Relaxed structures: amorphous SiO2/HfO2 with an oxide layer of 75% Mo and 25% Y

Each slab has the added oxide between SiO2 below and HfO2 above. Learned potentials melted, quenched and relaxed it. DFT then relaxed only its middle, for up to 12 steps.

A slab (Hf24Mo6O117Si24Y2), relaxed in r2SCAN:
173
Lattice="10.5 0 0 0 10.5 0 0 0 31" pbc="T T F"
O 3.506 0.895 5.473
O 6.03 0.002 5.6
O 0.724 1.404 5.623
O 8.492 1.073 5.701
O 3.828 8.836 5.912
Si 4.524 10.298 6.136
Si 2.151 1.126 6.356
Si 7.138 0.727 6.546
Si 9.848 1.529 6.481
O 7.426 4.479 6.529
O 1.508 7.546 6.473
O 4.62 3.964 6.585
O 1.972 4.996 6.682
O 9.909 5.659 6.763
O 9.697 3.078 6.887
Si 2.565 8.672 6.956
O 6.497 2.115 7.117
Si 0.924 6.165 7.147
O 1.912 10.171 7.078
Si 6.124 3.7 7.188
Si 8.919 4.444 7.235
O 2.488 2.455 7.252
Si 3.104 3.962 7.252
O 7.571 10.186 7.729
O 4.598 0.019 7.774
O 9.974 0.565 7.794
O 3.237 8.404 8.431
Si 8.942 10.105 8.612
O 6.092 4.233 8.732
O 3.309 4.565 8.718
O 0.801 6.593 8.717
O 9.435 8.549 8.846
O 8.658 4.427 8.854
Si 4.135 9.627 9.059
Si 4.657 4.497 9.71
Si 10.326 7.421 9.692
O 5.446 9.105 9.845
O 3.121 0.069 9.862
O 8.874 0.439 10.013
Si 8.906 4.669 10.405
O 9.652 6.123 10.42
O 4.771 5.894 10.56
O 9.408 3.141 10.799
O 0.601 8.32 10.783
O 4.282 3.442 10.914
Si 8.698 1.689 11.014
O 7.183 7.476 11.136
O 7.09 1.87 11.213
Si 6.098 8.657 11.262
Si 3.114 0.432 11.426
O 7.784 4.991 11.549
O 2.377 1.818 11.74
O 2.643 7.012 11.659
O 4.676 0.679 11.766
Si 4.172 6.606 11.908
Si 1.678 8.264 11.986
O 6.838 9.882 12.006
Si 6.216 0.876 12.161
Si 3.236 3.153 12.184
O 4.915 8.035 12.156
O 2.424 9.681 12.164
Si 7.759 6.46 12.266
O 9.343 1.183 12.45
O 2.232 4.282 12.665
O 9.165 7.081 12.716
O 4.482 5.805 13.303
O 0.995 7.987 13.415
O 4.036 2.763 13.587
O 6.318 1.423 13.669
O 6.968 6.339 13.7
Si 10.202 7.202 13.929
Mo 9.411 1.987 14.109
O 8.649 3.573 14.198
O 3.994 0.013 14.498
O 10.497 5.692 14.472
Si 5.538 6.251 14.488
O 0.557 2.325 14.572
Mo 4.76 1.456 14.838
Y 1.875 4.343 14.821
O 9.498 8.046 15.106
O 8.617 0.95 15.247
O 5.049 7.643 15.219
O 2.626 6.47 15.415
Hf 9.062 4.908 15.813
O 5.596 5.282 15.777
O 3.633 2.246 16.107
O 5.928 1.124 16.216
Mo 3.649 7.375 16.509
O 7.747 3.646 16.797
O 0.048 4.381 16.789
O 2.901 8.883 16.83
O 8.125 6.331 16.916
O 2.47 4.193 16.98
Hf 9.304 8.162 17.005
O 0.308 9.701 17.147
Hf 7.604 1.052 17.286
O 9.546 1.74 17.378
O 8.105 9.685 17.447
Hf 6.625 4.978 17.587
O 0.306 7.013 17.73
O 1.764 1.538 17.787
Mo 3.568 2.848 17.929
O 5.122 3.694 17.973
O 3.07 6.536 18.041
O 5.351 7.77 18.044
Mo 0.295 0.736 18.146
Hf 1.223 5.196 18.314
O 3.949 1.479 18.933
Y 1.705 8.308 18.935
O 7.425 1.721 19.161
O 2.773 3.891 19.351
O 7.31 4.646 19.487
O 10.288 4.425 19.574
O 6.621 9.74 19.589
O 0.294 9.862 19.558
Mo 5.382 8.502 19.673
O 3.672 9.184 19.747
O 10.362 1.708 19.793
Hf 8.765 3.04 20.025
O 1.265 6.536 20.074
O 5.817 7.075 20.626
O 8.762 6.691 21.083
O 2.413 1.825 21.241
Hf 3.526 0.233 21.314
Hf 10.314 0.295 21.349
Hf 6.865 0.574 21.288
O 5.145 1.607 21.341
Hf 3.413 3.514 21.273
Hf 7.094 5.603 21.305
Hf 10.445 5.637 21.262
O 8.563 1.71 21.519
O 8.723 4.254 21.726
O 5.273 4.397 21.722
O 5.306 9.56 21.733
O 8.726 9.713 21.735
O 1.718 4.397 21.823
O 1.697 9.767 21.762
O 3.489 0.345 23.414
O 6.993 0.346 23.416
O 10.494 0.347 23.41
O 3.481 5.596 23.407
O 6.985 5.595 23.402
O 10.496 5.595 23.407
O 3.492 3.069 23.607
O 6.997 3.07 23.604
O 10.495 3.069 23.609
O 3.488 8.32 23.608
O 6.99 8.319 23.599
O 10.489 8.321 23.602
Hf 1.743 4.187 23.895
Hf 5.242 4.185 23.888
Hf 8.746 4.184 23.891
Hf 1.739 9.437 23.895
Hf 5.24 9.437 23.898
Hf 8.741 9.437 23.894
Hf 3.494 1.6 24.998
Hf 6.995 1.602 24.998
Hf 10.495 1.598 24.998
Hf 3.486 6.847 24.992
Hf 6.988 6.85 24.987
Hf 10.489 6.851 24.992
O 1.741 0.306 25.37
O 5.243 0.307 25.371
O 8.748 0.307 25.368
O 1.745 2.749 25.425
O 5.246 2.749 25.418
O 8.744 2.75 25.425
O 1.739 5.557 25.369
O 5.236 5.556 25.357
O 8.739 5.559 25.358
O 1.735 8 25.422
O 5.241 7.997 25.42
O 8.736 7.999 25.419

A slab (Hf24Mo6O117Si24Y2), relaxed in r2SCAN:
173
Lattice="10.5 0 0 0 10.5 0 0 0 30" pbc="T T F"
O 4.682 3.587 5.038
O 3.889 1.062 5.122
O 7.399 4.626 5.15
O 5.248 6.187 5.115
O 4.439 8.883 5.212
O 2.062 2.992 5.474
Si 5.783 4.693 5.533
O 0.279 1.008 5.554
O 9.86 3.636 5.726
Si 3.622 2.554 5.761
O 8.658 9.953 5.811
O 9.553 6.292 5.884
Si 5.192 7.603 5.91
Si 4.602 10.347 5.919
Si 0.587 2.57 6.046
O 6.201 0.14 6.087
Si 8.778 4.847 6.05
O 6.732 8.081 6.187
O 0.325 8.695 6.321
Si 10.162 10.208 6.352
Si 7.301 9.563 6.589
Si 10.303 7.266 6.975
O 5.727 4.439 7.125
O 4.367 7.405 7.28
O 3.867 2.398 7.38
O 4.069 10.345 7.464
O 8.222 4.952 7.597
O 1.017 6.368 7.591
O 0.714 2.523 7.662
O 10.142 0.188 7.906
O 9.318 7.638 8.219
O 7.586 9.566 8.192
Si 6.739 4.906 8.283
Si 4.22 1.172 8.406
Si 10.347 1.604 8.673
Si 4.479 6.776 8.754
O 3.241 5.717 8.902
O 5.981 6.192 8.894
O 8.945 2.351 8.982
Si 1.639 5.962 9.036
O 5.688 1.346 9.109
Si 8.502 8.649 9.184
O 6.86 3.904 9.511
O 3.208 0.98 9.654
O 0.957 4.661 9.762
O 4.286 7.883 9.903
O 1.341 7.224 10.023
O 0.609 1.408 10.054
Si 8.142 3.166 10.131
O 7.53 7.873 10.238
O 9.487 9.479 10.192
Si 6.151 1.182 10.679
O 9.074 4.285 10.847
O 6.507 10.144 10.939
O 7.444 2.065 11.098
Si 3.477 0.756 11.249
Si 0.16 4.478 11.188
Si 4.113 8.187 11.481
Si 6.964 8.713 11.521
O 4.854 1.543 11.598
Si 1.313 7.196 11.649
O 3.632 9.706 11.627
Si 0.706 1.562 11.652
Si 9.711 9.464 11.815
O 0.479 3.123 12.026
O 2.224 1.275 12.103
O 0.585 5.784 12.073
O 2.889 7.291 12.124
O 5.616 8.017 12.144
O 0.416 8.431 12.182
O 10.166 0.469 12.275
O 8.278 8.99 12.472
O 0.605 10.14 14.978
O 6.91 7.45 15.144
O 9.774 6.747 15.214
O 5.732 0.389 15.395
O 7.596 3.38 15.458
O 1.536 5.007 15.672
Mo 0.22 0.707 16.22
O 8.943 1.173 16.236
O 1.316 2.093 16.198
Mo 0.64 6.455 16.161
O 1.696 7.886 16.327
O 4.634 2.98 16.517
O 4.669 8.588 16.549
O 5.388 5.674 16.606
Mo 6.149 7.38 16.621
Mo 8.127 2.827 16.937
Mo 5.678 10.497 17.012
O 9.688 3.544 17.206
O 6.879 9.194 17.351
Y 1.506 3.834 17.589
O 3.952 0.335 17.74
Mo 5.058 4.093 17.7
O 6.852 1.317 17.807
O 0.534 10.437 17.82
O 0.318 5.87 17.875
O 7.298 6.745 17.882
Y 2.871 8.816 17.863
O 6.97 3.962 18.021
O 3.482 4.979 18.049
O 4.835 2.799 19.208
O 4.578 7.868 19.254
O 1.896 2.13 19.379
O 9.075 2.005 19.479
O 1.933 7.385 19.51
O 9.079 4.76 19.71
O 5.472 5.251 19.731
Hf 7.462 6.014 19.727
O 9.091 7.281 19.692
O 9.014 10.005 19.672
O 2.134 10.064 19.696
O 5.516 10.434 19.737
Hf 7.411 0.747 19.841
Hf 3.695 0.973 19.844
O 1.83 4.778 19.771
Hf 0.242 0.748 19.85
Hf 0.21 6.118 20.017
Hf 3.599 6.158 19.963
O 7.062 2.316 21.045
O 7.005 7.57 21
Hf 5.332 8.767 21.041
Hf 8.963 3.38 21.132
Hf 5.422 3.622 21.108
Hf 1.924 3.37 21.198
Hf 8.928 8.648 21.157
Hf 1.983 8.679 21.221
O 0.227 2.229 21.346
O 3.714 2.295 21.384
O 0.277 7.545 21.49
O 3.678 7.504 21.543
O 3.687 4.822 21.581
O 7.235 4.777 21.572
O 7.268 10.048 21.585
O 0.251 10.067 21.55
O 3.727 10.107 21.581
O 0.177 4.777 21.657
O 1.953 3.664 23.268
O 5.452 3.664 23.268
O 8.947 3.665 23.271
O 1.962 8.914 23.264
O 5.464 8.914 23.269
O 8.958 8.916 23.265
O 1.955 0.943 23.458
O 5.456 0.942 23.465
O 8.955 0.946 23.462
O 1.956 6.192 23.462
O 5.459 6.193 23.464
O 8.957 6.193 23.463
Hf 3.706 5.08 23.749
Hf 0.205 10.331 23.744
Hf 3.706 10.329 23.748
Hf 0.205 5.08 23.751
Hf 7.206 5.078 23.752
Hf 7.207 10.329 23.751
Hf 1.953 2.415 24.851
Hf 5.453 2.417 24.854
Hf 8.953 2.416 24.855
Hf 1.959 7.667 24.85
Hf 5.461 7.666 24.855
Hf 8.96 7.666 24.852
O 0.198 3.711 25.225
O 3.701 3.714 25.226
O 7.196 3.711 25.229
O 0.209 8.962 25.217
O 3.711 8.965 25.226
O 7.212 8.963 25.227
O 0.205 1.268 25.275
O 3.7 1.271 25.274
O 7.204 1.269 25.279
O 0.21 6.52 25.278
O 3.708 6.523 25.274
O 7.21 6.519 25.279

A slab (Hf24Mo6O117Si24Y2), relaxed in r2SCAN:
173
Lattice="10.5 0 0 0 10.5 0 0 0 30" pbc="T T F"
O 6.951 3.549 5.044
O 6.337 0.711 5.114
O 4.456 2.57 5.415
O 8.089 6.135 5.37
O 9.718 8.455 5.427
Si 6.037 2.273 5.556
O 7.079 8.586 5.596
O 1.895 8.942 5.578
O 0.237 0.528 5.721
Si 7.242 4.876 6.017
Si 8.378 7.651 5.962
Si 0.393 9.435 6.02
Si 6.135 9.835 6.036
O 2.039 2.406 6.051
O 3.613 6.975 6.106
O 4.548 9.423 6.086
O 5.799 5.492 6.41
Si 3.227 8.515 6.433
O 9.952 2.892 6.542
Si 0.662 1.818 6.627
Si 3.451 2.865 6.67
O 3.433 4.455 6.953
Si 4.321 5.8 6.976
O 6.229 2.314 7.153
O 8.01 4.345 7.361
O 8.595 7.397 7.549
O 6.647 10.227 7.533
O 0.296 9.447 7.633
Si 8.977 3.139 7.825
O 2.76 8.645 8.007
O 3.767 2.085 8.088
Si 6.831 1.205 8.154
O 0.946 1.65 8.238
O 8.358 1.677 8.256
O 4.397 6.359 8.473
Si 1.286 8.733 8.695
O 0.512 7.299 8.871
Si 9.379 7.561 8.954
O 9.825 3.439 9.18
O 5.973 1.442 9.485
Si 4.324 1.571 9.595
Si 0.194 2.117 9.598
O 2.753 4.653 9.579
Si 4.157 5.506 9.84
O 9.198 8.975 9.764
O 3.913 0.008 9.949
O 8.781 6.411 9.888
O 1.242 9.518 10.086
O 5.607 4.906 10.222
O 9.968 0.939 10.391
O 1.211 2.76 10.719
Si 10.251 9.872 10.656
O 3.877 2.495 10.821
Mo 1.757 4.418 11.143
O 0.271 5.466 11.252
O 3.504 6.087 11.263
Si 9.156 5.964 11.387
Si 3.87 10.007 11.515
O 7.975 4.913 11.677
Si 6.367 5.067 11.678
O 4.033 8.411 11.708
O 5.884 6.538 12.213
O 10.184 9.507 12.209
O 2.667 0.147 12.311
O 5.209 0.078 12.275
Si 4.337 7.015 12.397
O 7.613 9.41 12.357
O 9.116 7.155 12.457
O 7.156 1.633 12.637
O 5.809 3.935 12.644
O 2.443 4.201 12.676
O 10.11 3.507 12.848
Si 8.967 8.708 12.926
Si 6.669 0.106 12.957
Y 3.415 2.005 12.996
Si 6.42 2.744 13.588
O 3.875 6.764 13.931
O 1.565 2.068 14.216
O 5.098 2.186 14.306
Mo 10.384 2.622 14.298
O 9.308 1.16 14.425
O 9.082 8.812 14.544
O 6.705 10.385 14.553
O 7.427 3.27 14.728
O 8.023 6.262 15.275
O 5.854 7.837 15.602
O 10.333 3.694 15.682
O 0.197 6.7 15.67
Mo 4.648 6.687 15.724
Hf 8.24 0.042 15.756
O 1.864 9.229 15.862
Mo 9.093 7.336 16.007
O 5.477 5.171 16.053
Hf 6.641 3.279 16.544
O 10.239 0.328 16.688
O 2.43 1.325 16.835
O 2.547 4.556 16.811
O 4.624 2.819 16.913
O 7.506 1.424 17.026
O 8.259 8.924 16.99
Mo 1.382 10.362 17.012
O 3.751 7.21 17.188
O 8.127 4.264 17.314
Y 0.355 5.079 17.373
Mo 2.989 3.014 17.556
O 9.193 6.827 17.777
O 1.039 3.108 18.367
O 1.217 9.428 18.606
O 1.508 6.535 18.74
O 3.807 9.791 18.826
O 6.443 2.971 18.906
Hf 2.935 8.067 18.948
O 6.617 9.87 18.94
O 6.983 6.374 19.038
Hf 7.706 1.153 19.148
Hf 8.009 8.258 19.118
O 3.45 2.98 19.229
Hf 7.968 4.486 19.259
O 9.129 10.244 19.478
O 9.88 4.982 19.578
O 9.012 2.616 19.777
Hf 0.453 2.987 20.263
O 4.319 7.829 20.337
O 9.625 7.9 20.318
Hf 5.175 9.906 20.375
O 4.445 4.786 20.549
Hf 0.543 6.387 20.459
Hf 0.275 9.753 20.475
Hf 5.138 2.872 20.552
Hf 5.626 6.305 20.569
O 1.068 1.105 20.756
O 4.261 1.111 20.792
O 6.78 1.175 20.906
O 1.676 8.192 20.866
O 6.863 8.187 20.919
O 1.468 4.612 20.998
O 6.964 4.616 21.015
O 0.393 2.887 22.588
O 5.642 2.887 22.595
O 0.393 6.388 22.59
O 5.642 6.387 22.596
O 0.394 9.886 22.591
O 5.643 9.886 22.595
O 2.92 2.882 22.791
O 8.168 2.882 22.791
O 2.921 6.382 22.789
O 8.169 6.383 22.79
O 2.922 9.882 22.787
O 8.171 9.881 22.791
Hf 1.809 1.132 23.074
Hf 7.058 1.131 23.08
Hf 1.808 4.632 23.073
Hf 7.057 4.632 23.079
Hf 1.808 8.132 23.073
Hf 7.057 8.132 23.079
Hf 4.393 2.881 24.18
Hf 9.646 2.881 24.174
Hf 4.392 6.381 24.179
Hf 9.645 6.382 24.175
Hf 4.393 9.88 24.178
Hf 9.646 9.88 24.177
O 0.44 1.136 24.547
O 0.44 4.633 24.546
O 0.441 8.135 24.548
O 3.248 1.132 24.602
O 5.689 1.134 24.552
O 8.5 1.131 24.603
O 3.248 4.633 24.601
O 5.689 4.634 24.553
O 8.5 4.632 24.601
O 3.247 8.132 24.6
O 5.689 8.135 24.553
O 8.5 8.131 24.604

A slab (Hf24Mo6O117Si24Y2), relaxed in r2SCAN:
173
Lattice="10.5 0 0 0 10.5 0 0 0 31" pbc="T T F"
O 7.549 8.555 5.477
O 10.416 8.448 5.614
O 9.002 6.321 5.658
O 5.518 10.246 5.821
O 6.22 2.295 6.009
Si 8.935 7.883 6.018
O 3.552 1.296 6.119
O 8.865 1.651 6.202
O 2.268 9.375 6.23
O 0.997 1.225 6.347
O 2.024 6.709 6.271
O 0.493 4.634 6.417
Si 5.123 1.172 6.499
O 8.237 4.099 6.468
Si 1.264 8.144 6.518
Si 6.49 9.203 6.556
Si 7.66 2.62 6.721
Si 9.44 5.14 6.687
Si 2.34 0.419 6.753
Si 1.809 5.321 7.137
Si 10.136 1.412 7.172
O 3.163 4.462 7.439
O 5.609 8.139 7.411
O 8.773 8.165 7.627
O 7.305 10.165 7.604
O 9.89 0.076 8.05
O 5.156 1.197 8.137
O 0.75 8.021 8.067
O 10.246 2.674 8.2
O 9.471 5.821 8.164
O 7.465 2.416 8.325
Si 8.641 9.618 8.329
O 2.434 0.303 8.363
O 1.423 5.681 8.69
O 5.323 3.706 8.837
Si 4.047 4.688 8.831
O 4.529 6.225 8.843
Si 0.167 6.698 8.863
Si 5.025 7.752 8.887
Si 6.013 2.256 9.034
O 3.753 8.69 9.304
Si 2.846 9.987 9.689
Si 10.301 2.826 9.795
O 6.261 7.831 9.945
O 8.42 9.44 9.898
O 3.283 4.33 10.207
O 1.334 2.535 10.268
O 10.306 7.142 10.338
O 9.916 4.279 10.433
O 9.286 1.788 10.516
O 3.773 0.414 10.649
O 6.181 1.788 10.569
O 1.489 9.702 10.555
Si 7.331 8.664 10.821
Si 2.33 3.472 11.164
O 6.48 9.787 11.585
O 8.24 7.803 11.841
Si 6.4 0.858 11.877
Si 9.811 7.365 11.863
Si 10.311 4.472 12.023
Si 9.285 1.673 12.141
O 3.148 2.485 12.138
O 1.429 4.437 12.093
Si 1.011 9.899 12.117
Si 3.54 0.928 12.166
O 10.384 0.53 12.45
O 0.298 8.483 12.518
O 7.772 1.298 12.629
O 9.834 5.904 12.583
O 9.693 3.138 12.761
O 2.41 10.454 12.827
O 5.058 0.937 12.869
O 5.457 9.149 14.702
O 6.264 2.941 14.776
O 2.275 8.189 14.79
O 6.421 6.43 14.857
O 1.853 5.277 15.017
O 3.275 1.915 15.206
O 0.981 0.229 15.284
Y 5.272 0.837 15.39
O 7.952 8.689 15.567
Mo 6.191 7.877 15.701
O 0.717 2.945 15.912
O 9.908 5.892 15.947
Mo 1.817 1.441 16.098
O 4.428 4.661 16.078
Mo 5.855 3.791 16.271
Mo 0.841 4.797 16.267
Mo 2.912 8.512 16.31
O 3.431 10.232 16.418
O 4.399 7.525 16.548
O 9.382 0.265 17.036
O 6.675 10.491 16.99
O 5.45 2.27 17.156
Mo 8.301 9.49 17.23
O 7.056 4.777 17.312
O 6.72 7.701 17.533
O 1.68 8.134 17.575
O 1.865 5.06 17.734
Hf 8.776 5.98 17.682
O 9.387 8.033 17.76
O 1.779 1.247 17.923
O 9.925 4.433 18.003
Y 6.398 1.113 19.085
O 7.667 9.579 19.142
O 7.717 2.986 19.339
O 7.579 6.227 19.442
O 10.066 6.374 19.432
Hf 0.729 8.122 19.384
O 5.054 9.707 19.44
O 5.101 2.941 19.534
O 5.04 6.22 19.515
O 10.177 9.897 19.492
Hf 0.842 4.712 19.576
Hf 6.203 7.992 19.607
Hf 1.007 0.889 19.792
O 0.172 2.744 19.787
Hf 6.423 4.498 19.807
O 2.106 9.458 20.103
O 1.968 6.669 20.155
O 2.626 4.272 20.559
O 2.63 1.262 20.858
O 7.788 1.031 20.954
Hf 8.936 2.766 20.955
Hf 3.684 6.135 20.966
Hf 8.8 9.807 21.004
Hf 3.83 9.936 20.995
Hf 3.899 2.792 21.063
Hf 8.834 6.345 21.1
O 7.538 8.078 21.184
O 7.73 4.532 21.343
O 10.264 4.693 21.43
O 4.687 8.017 21.39
O 10.176 8.051 21.418
O 5.044 1.036 21.51
O 10.258 0.961 21.525
O 5.043 4.57 21.53
O 3.81 2.806 23.148
O 9.062 2.809 23.138
O 3.811 6.303 23.147
O 9.062 6.301 23.137
O 3.815 9.802 23.146
O 9.065 9.801 23.137
O 1.089 2.797 23.339
O 6.337 2.801 23.343
O 1.09 6.297 23.342
O 6.338 6.3 23.343
O 1.092 9.798 23.337
O 6.339 9.8 23.338
Hf 5.227 1.05 23.631
Hf 10.48 1.047 23.622
Hf 10.476 4.548 23.625
Hf 5.224 4.551 23.633
Hf 10.479 8.046 23.622
Hf 5.228 8.051 23.631
Hf 2.56 2.796 24.732
Hf 7.814 2.801 24.725
Hf 2.562 6.296 24.732
Hf 7.815 6.299 24.726
Hf 2.562 9.796 24.729
Hf 7.816 9.799 24.723
O 3.857 1.05 25.103
O 9.109 1.052 25.091
O 3.855 4.551 25.106
O 9.108 4.553 25.099
O 3.857 8.049 25.103
O 9.11 8.049 25.094
O 1.415 1.045 25.153
O 6.67 1.05 25.153
O 1.414 4.545 25.155
O 6.668 4.55 25.156
O 1.415 8.048 25.153
O 6.669 8.052 25.154

A slab (Hf24Mo6O117Si24Y2), relaxed in r2SCAN:
173
Lattice="10.5 0 0 0 10.5 0 0 0 30" pbc="T T F"
O 5.884 4.93 5.002
O 6.747 2.186 5.088
O 7.482 9.965 5.154
O 4.007 6.961 5.286
O 6.456 7.503 5.3
O 4.28 2.982 5.45
O 2.08 8.963 5.494
O 2.395 1.121 5.57
O 1.597 6.34 5.623
Si 5.82 3.424 5.657
O 1.711 3.65 5.654
Si 5.43 6.338 5.729
Si 7.099 0.85 5.954
Si 2.645 7.499 5.976
O 8.898 7.745 6.012
Si 7.484 8.54 5.966
Si 2.865 2.581 6.091
O 9.919 5.189 6.073
Si 1.023 4.974 6.265
Si 1.762 10.338 6.324
O 0.201 0.15 6.654
O 5.765 0.5 6.854
Si 9.241 6.435 6.902
O 8.332 1.097 6.974
O 6.34 3.605 7.198
O 5.428 6.012 7.344
O 7.07 8.876 7.514
O 7.943 5.783 7.594
O 2.886 7.628 7.58
O 3.097 2.569 7.69
Si 9.657 0.679 7.784
O 2.472 10.2 7.768
O 1.308 4.886 7.867
Si 6.574 5.019 7.981
O 10.321 6.966 8.024
Si 6.027 9.979 8.104
Si 3.154 8.936 8.502
O 10.076 2.051 8.579
O 4.735 9.194 8.632
Si 0.485 5.697 8.992
O 9.479 10.233 9.093
Si 3.173 2.66 9.278
O 6.527 0.301 9.422
O 6.564 4.906 9.574
O 4.273 1.55 9.694
O 10.272 4.378 9.781
Si 0.132 2.764 9.863
O 3.686 4.054 9.945
O 1.718 2.458 9.955
O 2.617 8.89 10.009
O 1.314 6.419 10.145
Si 5.703 1.27 10.427
Si 9.678 0.161 10.679
O 6.619 2.579 10.702
O 9.934 1.78 10.976
Si 6.656 4.171 11.014
O 0.443 9.808 11.19
Si 1.933 9.258 11.424
O 8.343 10.23 11.47
Si 3.769 4.155 11.581
O 8.053 4.574 11.755
Si 1.474 6.319 11.766
O 5.245 0.711 11.896
O 5.326 4.557 11.893
O 2.668 5.239 12.087
O 3.455 2.671 12.229
O 1.843 7.832 12.237
O 2.743 10.456 12.191
O 0.02 5.788 12.307
Si 3.823 1.103 12.613
O 6.569 8.223 12.619
Si 9.248 4.926 12.804
Mo 7.773 9.341 13.041
O 9.916 3.508 13.37
O 9.989 0.726 13.537
O 9.086 8.465 13.662
O 8.531 5.639 14.06
O 3.935 1.111 14.238
O 7.157 0.048 14.27
Mo 10.36 2.075 14.444
O 1.917 6.031 14.714
O 1.563 1.756 14.932
O 6.372 4.476 15.311
O 7.059 7.463 15.593
Mo 7.579 5.867 15.654
O 9.165 1.931 15.791
Mo 3.204 1.279 16.013
O 0.579 3.922 16.022
Mo 1.931 5.104 16.114
Y 7.015 0.848 16.204
O 3.572 4.332 16.295
O 3.113 10.16 16.398
O 4.873 1.876 16.561
O 8.923 5.51 16.774
Hf 5.498 3.968 17.035
O 2.285 2.039 17.471
O 7.124 2.764 17.472
Y 9.352 3.453 17.5
O 6.465 5.666 17.52
O 1.67 6.16 17.53
O 7.296 9.769 17.482
O 8.924 1.558 18.994
O 0.33 3.996 19.142
O 5.559 3.963 19.212
O 8.31 7.598 19.19
O 2.869 4.296 19.311
O 8.213 4.268 19.33
O 5.76 7.696 19.297
Hf 7.044 9.293 19.283
O 3.32 10.497 19.263
Hf 1.8 2.531 19.399
O 3.024 7.871 19.402
O 0.66 7.993 19.448
O 0.912 0.503 19.461
O 6.081 0.713 19.45
Hf 7.068 6.024 19.468
Hf 7.125 2.473 19.633
Hf 1.858 6.1 19.587
Mo 1.973 9.445 19.96
Hf 9.73 0.856 20.734
O 3.291 2.293 20.747
O 8.581 9.636 20.667
Hf 4.588 0.666 20.823
Hf 4.33 4.15 20.798
Hf 9.607 7.767 20.767
Hf 9.614 4.229 20.858
Hf 4.5 7.652 20.851
O 3.294 5.98 21.047
O 8.543 6.006 21.077
O 0.577 2.494 21.213
O 8.465 2.495 21.237
O 0.551 5.926 21.151
O 5.797 5.894 21.174
O 5.743 2.466 21.303
O 5.711 9.404 21.256
O 0.558 9.506 21.336
O 3.083 9.409 21.417
O 4.646 0.713 22.939
O 9.895 0.716 22.937
O 4.642 4.202 22.941
O 9.891 4.203 22.948
O 4.644 7.703 22.935
O 9.893 7.702 22.937
O 1.919 0.706 23.128
O 7.169 0.709 23.136
O 1.916 4.202 23.141
O 7.167 4.206 23.144
O 1.915 7.7 23.126
O 7.166 7.707 23.132
Hf 0.799 2.453 23.427
Hf 6.051 2.457 23.429
Hf 0.799 5.95 23.426
Hf 6.051 5.955 23.424
Hf 0.803 9.454 23.414
Hf 6.054 9.457 23.422
Hf 3.385 0.703 24.519
Hf 8.639 0.707 24.522
Hf 3.387 4.201 24.524
Hf 8.635 4.205 24.53
Hf 3.384 7.7 24.514
Hf 8.635 7.706 24.519
O 4.675 2.455 24.898
O 9.927 2.453 24.901
O 4.675 5.954 24.891
O 9.926 5.958 24.898
O 2.236 9.451 24.939
O 4.675 9.454 24.886
O 9.927 9.457 24.881
O 2.236 2.449 24.953
O 7.487 2.455 24.958
O 2.237 5.956 24.95
O 7.485 5.961 24.952
O 7.488 9.456 24.95
